Relaxed crystal structures

RbTaN2 (R-3m), relaxed in r2SCAN:
{"group": "R-3m", "cell": {"a": 3.18, "c": 19.958}, "sites": [["Rb", "3a", 0, 0, 0], ["Ta", "3b", 0, 0, 0.5], ["N", "6c", 0, 0, 0.22]]}

RbIrO2 (R-3m), relaxed in r2SCAN:
{"group": "R-3m", "cell": {"a": 3.306, "c": 17.493}, "sites": [["Rb", "3a", 0, 0, 0], ["Ir", "3b", 0, 0, 0.5], ["O", "6c", 0, 0, 0.2167]]}

RbTlF2 (R-3m), relaxed in r2SCAN:
{"group": "R-3m", "cell": {"a": 3.951, "c": 19.511}, "sites": [["Rb", "3a", 0, 0, 0], ["Tl", "3b", 0, 0, 0.5], ["F", "6c", 0, 0, 0.2499]]}
